Relaxed structures from a DFT study of gaseous IrF2(NH2); name: amidodifluoroiridium

They can include metastable forms and fragments. An ion may have rearranged or come apart. Learned potentials proposed many of the starting structures.

The neutral form of IrF2(NH2) (2 F, 2 H, 1 Ir and 1 N atoms, singlet), relaxed in ωB97X-D3(BJ):
6
pbc="F F F"
Ir 0.543 0.064 -0.589
F -0.098 0.6 -2.235
F 2.286 -0.344 -0.136
N -0.667 -0.078 0.723
H -0.896 0.698 1.333
H -1.168 -0.94 0.905

The cation of IrF2(NH2) (2 F, 2 H, 1 Ir and 1 N atoms, charge +1, doublet), relaxed in ωB97X-D3(BJ):
6
pbc="F F F"
Ir 0.518 0.085 -0.698
F -0.47 0.599 -2.095
F 2.197 -0.312 -0.232
N -0.535 -0.089 0.721
H -0.717 0.69 1.356
H -0.993 -0.974 0.948

The anion of IrF2(NH2) (2 F, 2 H, 1 Ir and 1 N atoms, charge -1, doublet), relaxed in ωB97X-D3(BJ):
6
pbc="F F F"
Ir 0.775 0.21 -0.719
F -0.577 0.241 -2.132
F 2.214 0.125 0.6
N -0.639 0.168 0.648
H -0.327 -0.461 1.387
H -1.447 -0.282 0.217
